Relaxed structures from a DFT study of C2H6 adsorbed on bare α-quartz SiO2(0001), closed by siloxane bridges

They can include metastable forms and reference structures, such as a clean host or a free molecule. Learned potentials proposed many of the starting structures, and made any amorphous part.

A slab (C2H20O77Si35), relaxed in r2SCAN+rVV10 with the first 56 atoms held:
134
Lattice="12.8783 0 0 -6.4392 11.153 0 0 0 29" pbc="T T F"
O 4.898 0.035 5
H 0.004 0.703 5.009
O 0.299 1.628 5
H 8.283 2.296 5.009
O 8.578 3.221 5
H 3.683 3.89 5.009
O 3.978 4.815 5
H -0.916 5.483 5.009
O -0.621 6.408 5
H 7.363 7.076 5.009
O 7.658 8.001 5
H 2.764 8.669 5.009
O 3.058 9.595 5
H -1.836 10.263 5.009
H 6.634 0.006 5.192
H 2.035 1.599 5.192
H 10.314 3.192 5.192
H 5.714 4.786 5.192
H 1.115 6.379 5.192
H -3.485 7.972 5.192
H 4.794 9.565 5.192
O 7.541 0.274 5.441
O 2.942 1.867 5.441
O -1.658 3.46 5.441
O 6.621 5.053 5.441
O 2.022 6.647 5.441
O -2.578 8.24 5.441
O 5.701 9.833 5.441
Si 4.106 0.968 6.098
Si -0.493 2.562 6.098
Si 7.786 4.155 6.098
Si 3.187 5.748 6.098
Si -1.413 7.341 6.098
Si 6.866 8.935 6.098
Si 2.267 10.528 6.098
O 9.677 0.513 6.697
O 5.077 2.107 6.697
O 0.478 3.7 6.697
O 8.757 5.293 6.697
O 4.157 6.887 6.697
O -0.442 8.48 6.697
O -5.042 10.073 6.697
O -0.869 1.538 7.291
O 7.41 3.131 7.291
O 2.81 4.724 7.291
O -1.789 6.317 7.291
O 6.49 7.911 7.291
O 1.891 9.504 7.291
O -2.709 11.097 7.291
Si 10.744 0.739 7.89
Si 6.144 2.333 7.89
Si 1.545 3.926 7.89
Si -3.054 5.519 7.89
Si 5.224 7.113 7.89
Si 0.625 8.706 7.89
Si -3.974 10.299 7.89
O 6.543 0.881 8.459
O 1.943 2.473 8.456
O 10.224 4.067 8.457
O 5.629 5.661 8.454
O 1.024 7.253 8.457
O -3.573 8.847 8.458
O 4.704 10.439 8.457
O 10.154 1.574 9.134
O 5.553 3.169 9.133
O 0.956 4.761 9.134
O -3.643 6.354 9.134
O 4.634 7.947 9.135
O 0.036 9.541 9.134
O -4.57 11.132 9.131
Si 1.857 1.479 9.716
Si 10.141 3.074 9.719
Si 5.543 4.67 9.716
Si 0.941 6.261 9.719
Si -3.656 7.854 9.719
Si 4.622 9.447 9.719
Si 0.023 11.041 9.72
O 7.706 0.243 10.69
O 0.546 1.587 10.666
O 3.103 1.827 10.685
O 8.829 3.179 10.669
O -1.494 3.43 10.69
O 4.229 4.786 10.66
O 6.786 5.022 10.689
O -0.371 6.366 10.669
O 2.184 6.618 10.69
O 7.909 7.959 10.668
O -2.413 8.21 10.69
O 3.31 9.552 10.669
O 5.866 9.803 10.689
O -1.289 11.145 10.671
Si 7.833 0.318 12.305
Si 0.508 1.435 12.292
Si 3.232 1.911 12.299
Si 8.787 3.026 12.294
Si -1.368 3.506 12.305
Si 4.187 4.623 12.284
Si 6.911 5.098 12.305
Si -0.413 6.213 12.294
Si 2.312 6.691 12.305
Si 7.866 7.806 12.293
Si -2.287 8.285 12.305
Si 3.268 9.399 12.294
Si 5.993 9.879 12.304
Si -1.332 10.993 12.296
O 8.863 1.475 12.709
O 4.271 3.068 12.68
O -0.336 4.662 12.709
O 7.942 6.255 12.709
O 3.344 7.847 12.709
O -1.257 9.442 12.71
O -5.854 11.037 12.707
O 3.762 0.498 12.858
O 6.379 0.598 12.936
O -0.839 2.09 12.855
O 1.779 2.195 12.929
O 7.439 3.681 12.854
O 10.057 3.785 12.935
O 2.84 5.273 12.852
O 5.456 5.376 12.934
O -1.759 6.869 12.856
O 0.858 6.971 12.936
O 6.52 8.463 12.855
O -3.742 8.565 12.935
O 1.921 10.054 12.856
O 4.538 10.158 12.934
H 5.776 2.622 14.854
H 3.52 3.635 15.43
H 3.435 1.876 15.472
C 3.898 2.747 15.941
C 5.417 2.67 15.883
H 5.788 1.784 16.402
H 5.876 3.542 16.354
H 3.539 2.787 16.971

A slab (C2H20O77Si35), relaxed in r2SCAN+rVV10 with the first 56 atoms held:
134
Lattice="12.8783 0 0 -6.4392 11.153 0 0 0 29" pbc="T T F"
O 4.898 0.035 5
H 0.004 0.703 5.009
O 0.299 1.628 5
H 8.283 2.296 5.009
O 8.578 3.221 5
H 3.683 3.89 5.009
O 3.978 4.815 5
H -0.916 5.483 5.009
O -0.621 6.408 5
H 7.363 7.076 5.009
O 7.658 8.001 5
H 2.764 8.669 5.009
O 3.058 9.595 5
H -1.836 10.263 5.009
H 6.634 0.006 5.192
H 2.035 1.599 5.192
H 10.314 3.192 5.192
H 5.714 4.786 5.192
H 1.115 6.379 5.192
H -3.485 7.972 5.192
H 4.794 9.565 5.192
O 7.541 0.274 5.441
O 2.942 1.867 5.441
O -1.658 3.46 5.441
O 6.621 5.053 5.441
O 2.022 6.647 5.441
O -2.578 8.24 5.441
O 5.701 9.833 5.441
Si 4.106 0.968 6.098
Si -0.493 2.562 6.098
Si 7.786 4.155 6.098
Si 3.187 5.748 6.098
Si -1.413 7.341 6.098
Si 6.866 8.935 6.098
Si 2.267 10.528 6.098
O 9.677 0.513 6.697
O 5.077 2.107 6.697
O 0.478 3.7 6.697
O 8.757 5.293 6.697
O 4.157 6.887 6.697
O -0.442 8.48 6.697
O -5.042 10.073 6.697
O -0.869 1.538 7.291
O 7.41 3.131 7.291
O 2.81 4.724 7.291
O -1.789 6.317 7.291
O 6.49 7.911 7.291
O 1.891 9.504 7.291
O -2.709 11.097 7.291
Si 10.744 0.739 7.89
Si 6.144 2.333 7.89
Si 1.545 3.926 7.89
Si -3.054 5.519 7.89
Si 5.224 7.113 7.89
Si 0.625 8.706 7.89
Si -3.974 10.299 7.89
O 6.543 0.88 8.457
O 1.945 2.474 8.46
O 10.222 4.065 8.455
O 5.624 5.661 8.458
O 1.03 7.254 8.453
O -3.576 8.845 8.455
O 4.708 10.441 8.458
O 10.146 1.572 9.131
O 5.555 3.168 9.134
O 0.954 4.762 9.133
O -3.642 6.354 9.135
O 4.635 7.949 9.134
O 0.036 9.54 9.135
O -4.562 11.134 9.135
Si 1.864 1.481 9.721
Si 10.136 3.071 9.715
Si 5.542 4.668 9.72
Si 0.944 6.263 9.715
Si -3.657 7.855 9.719
Si 4.624 9.449 9.719
Si 0.023 11.041 9.719
O 7.706 0.244 10.689
O 0.553 1.586 10.672
O 3.108 1.837 10.691
O 8.827 3.181 10.668
O -1.495 3.418 10.682
O 4.23 4.772 10.669
O 6.785 5.023 10.69
O -0.37 6.38 10.66
O 2.187 6.614 10.687
O 7.909 7.959 10.668
O -2.415 8.216 10.688
O 3.311 9.555 10.668
O 5.866 9.804 10.691
O -1.288 11.145 10.669
Si 7.833 0.321 12.304
Si 0.51 1.434 12.298
Si 3.234 1.912 12.306
Si 8.789 3.03 12.293
Si -1.364 3.503 12.295
Si 4.188 4.62 12.294
Si 6.912 5.099 12.305
Si -0.413 6.217 12.285
Si 2.312 6.692 12.302
Si 7.867 7.807 12.293
Si -2.288 8.286 12.303
Si 3.268 9.401 12.293
Si 5.992 9.879 12.306
Si -1.33 10.992 12.295
O 8.865 1.478 12.707
O 4.265 3.069 12.71
O -0.328 4.661 12.679
O 7.944 6.256 12.708
O 3.343 7.849 12.706
O -1.255 9.441 12.709
O -5.855 11.035 12.712
O -1.761 6.867 12.848
O 3.762 0.495 12.856
O 6.379 0.599 12.934
O -0.836 2.092 12.857
O 1.781 2.192 12.938
O 7.443 3.684 12.857
O 10.062 3.788 12.929
O 2.841 5.276 12.855
O 5.458 5.379 12.935
O 0.858 6.972 12.93
O 6.52 8.462 12.855
O -3.741 8.566 12.934
O 1.921 10.057 12.854
O 4.538 10.158 12.935
H 1.058 4.298 14.911
H -1.312 5.13 15.34
H -0.14 6.431 15.553
C 0.674 4.448 15.921
C -0.463 5.462 15.942
H 0.347 3.476 16.297
H 1.507 4.777 16.546
H -0.83 5.625 16.957

A slab (C2H20O77Si35), relaxed in r2SCAN+rVV10 with the first 56 atoms held:
134
Lattice="12.8783 0 0 -6.4392 11.153 0 0 0 29" pbc="T T F"
O 4.898 0.035 5
H 0.004 0.703 5.009
O 0.299 1.628 5
H 8.283 2.296 5.009
O 8.578 3.221 5
H 3.683 3.89 5.009
O 3.978 4.815 5
H -0.916 5.483 5.009
O -0.621 6.408 5
H 7.363 7.076 5.009
O 7.658 8.001 5
H 2.764 8.669 5.009
O 3.058 9.595 5
H -1.836 10.263 5.009
H 6.634 0.006 5.192
H 2.035 1.599 5.192
H 10.314 3.192 5.192
H 5.714 4.786 5.192
H 1.115 6.379 5.192
H -3.485 7.972 5.192
H 4.794 9.565 5.192
O 7.541 0.274 5.441
O 2.942 1.867 5.441
O -1.658 3.46 5.441
O 6.621 5.053 5.441
O 2.022 6.647 5.441
O -2.578 8.24 5.441
O 5.701 9.833 5.441
Si 4.106 0.968 6.098
Si -0.493 2.562 6.098
Si 7.786 4.155 6.098
Si 3.187 5.748 6.098
Si -1.413 7.341 6.098
Si 6.866 8.935 6.098
Si 2.267 10.528 6.098
O 9.677 0.513 6.697
O 5.077 2.107 6.697
O 0.478 3.7 6.697
O 8.757 5.293 6.697
O 4.157 6.887 6.697
O -0.442 8.48 6.697
O -5.042 10.073 6.697
O -0.869 1.538 7.291
O 7.41 3.131 7.291
O 2.81 4.724 7.291
O -1.789 6.317 7.291
O 6.49 7.911 7.291
O 1.891 9.504 7.291
O -2.709 11.097 7.291
Si 10.744 0.739 7.89
Si 6.144 2.333 7.89
Si 1.545 3.926 7.89
Si -3.054 5.519 7.89
Si 5.224 7.113 7.89
Si 0.625 8.706 7.89
Si -3.974 10.299 7.89
O 6.546 0.882 8.458
O 1.944 2.473 8.457
O 10.224 4.067 8.459
O 5.621 5.659 8.454
O 1.024 7.254 8.458
O -3.568 8.847 8.453
O 4.703 10.439 8.456
O 10.155 1.574 9.134
O 5.545 3.165 9.13
O 0.955 4.761 9.134
O -3.646 6.355 9.133
O 4.636 7.947 9.135
O 0.036 9.542 9.134
O -4.563 11.133 9.135
Si 1.863 1.481 9.719
Si 10.143 3.074 9.72
Si 5.536 4.665 9.714
Si 0.942 6.261 9.72
Si -3.655 7.856 9.715
Si 4.621 9.448 9.719
Si 0.024 11.042 9.719
O 7.706 0.244 10.691
O 0.552 1.585 10.67
O 3.107 1.837 10.689
O 8.832 3.178 10.672
O -1.491 3.429 10.69
O 4.226 4.775 10.667
O 6.784 5.01 10.681
O -0.37 6.365 10.67
O 2.185 6.616 10.691
O 7.909 7.974 10.659
O -2.412 8.206 10.688
O 3.309 9.552 10.669
O 5.864 9.808 10.689
O -1.289 11.146 10.669
Si 7.832 0.319 12.306
Si 0.51 1.432 12.295
Si 3.234 1.913 12.304
Si 8.789 3.026 12.297
Si -1.364 3.504 12.306
Si 4.189 4.622 12.292
Si 6.915 5.096 12.294
Si -0.412 6.213 12.295
Si 2.313 6.692 12.306
Si 7.866 7.81 12.284
Si -2.287 8.284 12.303
Si 3.267 9.4 12.294
Si 5.991 9.878 12.304
Si -1.332 10.993 12.294
O 8.863 1.475 12.712
O 4.266 3.071 12.707
O -0.334 4.661 12.71
O 7.952 6.254 12.674
O 3.344 7.849 12.709
O -1.257 9.441 12.708
O -5.854 11.033 12.71
O 6.518 8.459 12.848
O 3.761 0.497 12.855
O 6.378 0.597 12.936
O -0.837 2.087 12.856
O 1.78 2.191 12.935
O 7.444 3.685 12.857
O 10.061 3.784 12.937
O 2.844 5.277 12.857
O 5.463 5.381 12.928
O -1.759 6.868 12.856
O 0.859 6.971 12.936
O -3.742 8.564 12.931
O 1.92 10.055 12.856
O 4.538 10.158 12.935
H 9.304 5.701 14.884
H 6.93 6.52 15.33
H 8.104 7.814 15.565
C 8.915 5.824 15.895
C 7.78 6.839 15.937
H 8.584 4.844 16.244
H -3.133 6.135 16.532
H 7.414 6.985 16.955

A slab (C2H20O77Si35), relaxed in r2SCAN+rVV10 with the first 56 atoms held:
134
Lattice="12.8783 0 0 -6.4392 11.153 0 0 0 29" pbc="T T F"
O 4.898 0.035 5
H 0.004 0.703 5.009
O 0.299 1.628 5
H 8.283 2.296 5.009
O 8.578 3.221 5
H 3.683 3.89 5.009
O 3.978 4.815 5
H -0.916 5.483 5.009
O -0.621 6.408 5
H 7.363 7.076 5.009
O 7.658 8.001 5
H 2.764 8.669 5.009
O 3.058 9.595 5
H -1.836 10.263 5.009
H 6.634 0.006 5.192
H 2.035 1.599 5.192
H 10.314 3.192 5.192
H 5.714 4.786 5.192
H 1.115 6.379 5.192
H -3.485 7.972 5.192
H 4.794 9.565 5.192
O 7.541 0.274 5.441
O 2.942 1.867 5.441
O -1.658 3.46 5.441
O 6.621 5.053 5.441
O 2.022 6.647 5.441
O -2.578 8.24 5.441
O 5.701 9.833 5.441
Si 4.106 0.968 6.098
Si -0.493 2.562 6.098
Si 7.786 4.155 6.098
Si 3.187 5.748 6.098
Si -1.413 7.341 6.098
Si 6.866 8.935 6.098
Si 2.267 10.528 6.098
O 9.677 0.513 6.697
O 5.077 2.107 6.697
O 0.478 3.7 6.697
O 8.757 5.293 6.697
O 4.157 6.887 6.697
O -0.442 8.48 6.697
O -5.042 10.073 6.697
O -0.869 1.538 7.291
O 7.41 3.131 7.291
O 2.81 4.724 7.291
O -1.789 6.317 7.291
O 6.49 7.911 7.291
O 1.891 9.504 7.291
O -2.709 11.097 7.291
Si 10.744 0.739 7.89
Si 6.144 2.333 7.89
Si 1.545 3.926 7.89
Si -3.054 5.519 7.89
Si 5.224 7.113 7.89
Si 0.625 8.706 7.89
Si -3.974 10.299 7.89
O 6.544 0.882 8.459
O 1.942 2.473 8.456
O 10.224 4.067 8.458
O 5.63 5.661 8.453
O 1.024 7.253 8.458
O -3.572 8.848 8.459
O 4.704 10.44 8.458
O 10.154 1.574 9.134
O 5.553 3.169 9.133
O 0.956 4.761 9.135
O -3.644 6.354 9.134
O 4.634 7.947 9.135
O 0.035 9.541 9.134
O -4.573 11.132 9.13
Si 1.856 1.478 9.715
Si 10.141 3.074 9.72
Si 5.543 4.67 9.715
Si 0.942 6.261 9.72
Si -3.656 7.854 9.719
Si 4.622 9.447 9.72
Si 0.023 11.041 9.72
O 7.706 0.242 10.691
O 0.545 1.587 10.666
O 3.103 1.826 10.683
O 8.829 3.178 10.669
O -1.495 3.43 10.691
O 4.228 4.787 10.659
O 6.786 5.021 10.688
O -0.37 6.365 10.67
O 2.184 6.62 10.691
O 7.91 7.959 10.669
O -2.413 8.209 10.691
O 3.31 9.551 10.67
O 5.866 9.803 10.689
O -1.288 11.145 10.67
Si 7.832 0.317 12.306
Si 0.508 1.435 12.292
Si 3.232 1.91 12.297
Si 8.786 3.026 12.294
Si -1.368 3.505 12.306
Si 4.187 4.623 12.283
Si 6.911 5.098 12.304
Si -0.413 6.213 12.295
Si 2.311 6.691 12.306
Si 7.866 7.806 12.294
Si -2.288 8.284 12.306
Si 3.268 9.398 12.295
Si 5.993 9.879 12.304
Si -1.332 10.993 12.295
O 8.863 1.474 12.71
O 4.27 3.068 12.677
O -0.337 4.661 12.71
O 7.942 6.254 12.708
O 3.344 7.847 12.711
O -1.256 9.441 12.71
O -5.854 11.037 12.707
O 3.761 0.497 12.855
O 6.378 0.598 12.937
O -0.839 2.089 12.856
O 1.78 2.196 12.927
O 7.438 3.681 12.854
O 10.056 3.785 12.935
O 2.84 5.272 12.852
O 5.456 5.378 12.931
O -1.759 6.868 12.856
O 0.858 6.97 12.937
O 6.52 8.463 12.855
O -3.741 8.564 12.935
O 1.921 10.054 12.856
O 4.539 10.158 12.935
H 5.73 2.63 14.862
H 3.256 3.051 15.325
H 3.698 1.387 15.704
C 5.349 2.794 15.871
C 3.873 2.43 15.979
H 5.516 3.844 16.12
H 5.955 2.195 16.553
H 3.502 2.565 16.996
